Relaxed structures: Ba2SrReO6

One point defect at a time was put into Ba2SrReO6: Ba vacancy; O interstitial; Cu interstitial. The perfect cell has 30 atoms. Its lattice was held, and the atoms relaxed.

A neutral Ba vacancy in Ba2SrReO6 (C2/m), 30-atom cell, relaxed in r2SCAN:
29
Lattice="-3.5105 0 5.0094 6.9087 0 4.9958 -5.2096 9.0206 0.0068" pbc="T T T"
Ba -3.574 5.88 1.263
O -0.865 1.854 1.442
O -0.937 4.507 1.542
Re -1.83 3.084 2.482
O 2.76 1.411 3.411
O -2.761 1.751 3.432
O -2.858 4.418 3.424
O -2.45 7.61 3.418
O -0.541 3.211 3.825
O -5.751 5.81 3.831
Ba -0.067 6.049 3.755
O 4.884 0 4.014
Sr 1.569 2.82 4.935
Sr -3.64 6.2 4.941
Sr -3.347 0 5.104
O 3.718 3.121 6.139
O -1.492 5.899 6.145
O -1.168 0 6.223
Ba 3.57 0 6.34
Ba -1.874 3.14 6.265
O 0.834 7.166 6.445
O 0.763 4.513 6.545
O 1.205 1.283 6.701
O -4.005 7.738 6.708
Re 0.096 0 7.537
Re -0.131 5.937 7.484
O -1.159 4.602 8.426
O -1.062 7.269 8.435
Ba 1.632 2.971 8.757

A neutral Ba vacancy in Ba2SrReO6 (C2/m), 30-atom cell, relaxed in PBEsol:
29
Lattice="-3.4754 0 4.9926 6.8443 0 4.9824 -5.1599 8.9453 0.0051" pbc="T T T"
Ba -3.55 5.816 1.267
O -0.829 1.838 1.45
O -0.903 4.491 1.564
Re -1.816 3.065 2.476
O 2.718 1.425 3.358
O -2.758 1.723 3.406
O -2.873 4.387 3.398
O -2.442 7.52 3.364
Ba -0.069 6.006 3.739
O -0.56 3.195 3.853
O -5.72 5.751 3.858
O 4.815 0 4.035
Sr 1.55 2.787 4.918
Sr -3.609 6.158 4.923
Sr -3.309 0 5.088
O 3.696 3.104 6.089
O -1.464 5.841 6.094
O -1.128 0 6.162
Ba 3.558 0 6.348
Ba -1.865 3.13 6.255
O 0.855 7.107 6.438
O 0.781 4.454 6.552
O 1.247 1.275 6.692
O -3.913 7.67 6.697
Re 0.107 0 7.506
Re -0.131 5.88 7.463
O -1.188 4.558 8.385
O -1.074 7.222 8.394
Ba 1.616 2.939 8.726

A neutral O interstitial in Ba2SrReO6 (C2/m), 30-atom cell, relaxed in r2SCAN:
31
Lattice="-3.5105 0 5.0094 6.9087 0 4.9958 -5.2096 9.0206 0.0068" pbc="T T T"
Ba -3.433 6.004 1.14
O -0.979 4.259 1.327
O -0.898 1.59 1.632
O -5.443 7.355 1.979
Re -1.822 3.008 2.481
O -2.736 4.439 3.35
O 2.386 1.402 3.371
Ba 0.014 5.927 3.544
O -2.594 7.79 3.469
O -2.689 1.775 3.615
O -0.412 3.193 3.721
Ba -0.078 0.023 3.818
O -5.639 5.999 3.88
Sr 1.674 3.11 4.911
Sr -3.438 6.09 4.956
Sr 1.483 8.895 5.082
O -0.451 7.24 5.691
O -6.676 9.007 6.134
O 3.679 2.874 6.219
Ba -1.835 2.975 6.214
Ba 3.282 0.159 6.339
O 0.646 1.478 6.333
O 0.849 4.805 6.422
O -4.324 7.78 6.483
O -1.749 5.51 6.603
Re -0.049 6.188 7.338
Re -0.12 0.093 7.439
O -0.982 7.483 8.363
O 1.331 0.372 8.572
O -0.771 4.761 8.633
Ba 1.552 3.253 8.665

A neutral O interstitial in Ba2SrReO6 (C2/m), 30-atom cell, relaxed in PBEsol:
31
Lattice="-3.4754 0 4.9926 6.8443 0 4.9824 -5.1599 8.9453 0.0051" pbc="T T T"
Ba -3.393 5.975 1.144
O -0.944 4.22 1.31
O -0.849 1.556 1.674
O -5.412 7.304 1.933
Re -1.801 2.987 2.469
O 2.319 1.427 3.284
O -2.743 4.425 3.299
Ba 0.036 5.869 3.524
O -2.607 7.744 3.463
O -2.694 1.77 3.61
O -0.426 3.205 3.743
Ba -5.22 8.934 3.806
O -5.556 6.015 3.884
Sr 1.666 3.084 4.889
Sr -3.357 6.045 4.959
Sr 1.448 8.826 5.056
O -0.507 7.145 5.659
Ba -1.833 2.896 6.146
O -6.605 8.887 6.07
O 3.67 2.816 6.164
O 0.662 1.435 6.266
Ba 3.255 0.163 6.362
O 0.883 4.741 6.447
O -4.243 7.684 6.517
O -1.72 5.381 6.617
Re -0.05 6.13 7.326
Re -0.122 0.097 7.405
O -1.009 7.444 8.316
O 1.293 0.427 8.572
Ba 1.548 3.267 8.642
O -0.732 4.762 8.672

A neutral Cu interstitial in Ba2SrReO6 (C2/m), 30-atom cell, spin-polarized, relaxed in r2SCAN:
31
Lattice="-3.5105 0 5.0094 6.9087 0 4.9958 -5.2096 9.0206 0.0068" pbc="T T T"
Sr -0.008 0.039 0.029
Ba -3.535 6.016 1.208
O -0.695 4.272 1.322
O -0.886 1.599 1.662
Re 3.367 0.026 2.493
Re -1.753 3.066 2.489
O -2.957 7.674 3.204
O -2.623 4.534 3.291
Ba 0.175 5.745 3.276
O 2.413 1.283 3.52
O -2.811 1.853 3.631
Ba -0.054 0.005 3.698
O -0.38 3.11 3.861
O -5.605 6.088 3.992
O -0.541 8.865 4.05
Sr -3.434 6.112 4.916
Sr 1.658 3.024 5.038
Cu -0.751 7.413 5.216
O -1.342 0.204 6.018
O 3.772 3.024 6.119
Ba -1.728 2.972 6.227
O -1.39 5.927 6.153
Ba 3.238 0.422 6.579
O 0.964 4.711 6.633
O 1.017 7.396 6.583
O -4.264 7.828 6.557
O 0.918 1.521 6.786
Re 0.026 6.018 7.593
O -1.029 7.375 8.412
O -0.961 4.62 8.535
Ba 1.65 3.158 8.854

A neutral Cu interstitial in Ba2SrReO6 (C2/m), 30-atom cell, spin-polarized, relaxed in PBEsol (doubtful):
31
Lattice="-3.4754 0 4.9926 6.8443 0 4.9824 -5.1599 8.9453 0.0051" pbc="T T T"
Ba -3.517 5.95 1.192
O -0.693 4.239 1.325
O -0.844 1.57 1.643
Re 3.347 0.032 2.492
Re -1.738 3.046 2.47
O -2.916 7.599 3.149
Ba 0.147 5.763 3.217
O -2.636 4.524 3.26
O 2.349 1.282 3.532
O -2.789 1.839 3.569
Ba -5.221 8.935 3.669
O -0.403 3.104 3.836
O -5.55 6.037 3.989
O -0.568 8.717 4.057
Sr -3.389 6.077 4.88
Sr -3.476 0.055 5.003
Sr 1.621 3.001 5.034
Cu -0.649 7.287 5.301
O -1.308 0.248 5.992
O 3.752 2.997 6.09
O -1.41 5.803 6.162
Ba -1.715 2.945 6.268
Ba 3.217 0.409 6.503
O -4.189 7.769 6.487
O 0.981 4.633 6.647
O 1.022 7.322 6.554
O 0.933 1.521 6.833
Re 0.008 5.958 7.583
O -1.024 7.364 8.374
O -0.972 4.597 8.539
Ba 1.663 3.175 8.822
